Relaxed structures: K2Ag2TiS4

The Ti and Ag atoms of K2Ag2TiS4 were arranged in different patterns on the sites that they share. All patterns used one cell of 18 atoms with 6 of these sites, and the atoms and the lattice relaxed.

K2Ag2TiS4 (C222), C222 order with 100% unlike pairs, relaxed in r2SCAN (VASP):
{"group": "C222", "cell": {"a": 5.937, "b": 12.972, "c": 5.904}, "sites": [["Ag", "2a", 0, 0, 0], ["Ag", "2c", 0, 0.5, 0.5], ["K", "4k", 0.25, 0.25, 0.2596], ["S", "8l", 0.2169, 0.3915, 0.7829], ["Ti", "2b", 0, 0.5, 0]]}

K2Ag2TiS4 (C222), C222 order with 100% unlike pairs, relaxed in PBEsol (VASP):
{"group": "C222", "cell": {"a": 5.848, "b": 12.769, "c": 5.822}, "sites": [["Ag", "2b", 0, 0.5, 0], ["Ag", "2d", 0, 0, 0.5], ["K", "4k", 0.25, 0.25, 0.7599], ["S", "8l", 0.2201, 0.3907, 0.2801], ["Ti", "2c", 0, 0.5, 0.5]]}

K2Ag2TiS4 (P2), C222 order with 50% unlike pairs, relaxed in r2SCAN (VASP):
{"group": "P2", "cell": {"a": 5.651, "b": 5.856, "c": 7.159, "beta": 113.24}, "sites": [["Ag", "1a", 0, 0, 0], ["Ag", "1c", 0.5, 0, 0], ["K", "1b", 0, 0.2433, 0.5], ["K", "1d", 0.5, 0.7567, 0.5], ["S", "2e", 0.1608, 0.7138, 0.7867], ["S", "2e", 0.3739, 0.2862, 0.2132], ["Ti", "1c", 0.5, 0.5, 0]]}

K2Ag2TiS4 (started in P2), C222 order with 50% unlike pairs, relaxed in PBEsol (VASP):
{"group": "C222", "cell": {"a": 5.592, "b": 12.949, "c": 5.765}, "sites": [["Ag", "2a", 0, 0, 0], ["Ag", "2b", 0, 0.5, 0], ["K", "4k", 0.25, 0.25, 0.2402], ["S", "8l", 0.2362, 0.3927, 0.7156], ["Ti", "2c", 0, 0.5, 0.5]]}

K2Ag2TiS4 (P1), relaxed in PBEsol (VASP):
18
Lattice="2.9331 -6.5518 -0.0254 5.8943 0.0283 5.6458 -5.8663 0.0184 5.6172" pbc="T T T"
Ti 2.902 -6.475 -0.004
S 1.489 -1.268 1.22
S 1.73 -5.096 1.282
Ag 5.581 -6.279 2.828
K 1.652 -3.234 4.14
S 4.393 -4.769 4.309
S -1.618 -1.453 4.333
S 4.656 -1.142 4.301
S -1.346 -5.236 4.411
Ag 0.158 -0.053 5.522
Ti -2.768 -0.033 5.635
Ag 5.881 -6.427 5.704
S 1.403 -5.252 6.879
S 1.528 -1.754 6.857
K 4.277 -3.329 7.037
K -1.287 -3.149 7.138
Ag 2.546 -0.342 8.507
K 1.325 -3.297 9.793

K2Ag2TiS4 (C2), spin-polarized, relaxed in PBEsol (VASP):
{"group": "C2", "cell": {"a": 11.351, "b": 12.071, "c": 7.089, "beta": 114.02}, "sites": [["Ag", "2a", 0, 0.2371, 0], ["Ag", "2a", 0, 0.5019, 0], ["Ag", "4c", 0.2373, 0.2888, 0.9286], ["K", "2b", 0, 0.1484, 0.5], ["K", "2b", 0, 0.5933, 0.5], ["K", "4c", 0.2418, 0.8724, 0.5403], ["S", "4c", 0.0325, 0.3726, 0.7491], ["S", "4c", 0.0606, 0.8681, 0.8042], ["S", "4c", 0.1656, 0.0953, 0.2143], ["S", "4c", 0.1681, 0.643, 0.2183], ["Ti", "2a", 0, 0.742, 0], ["Ti", "2a", 0, 0.9969, 0]]}
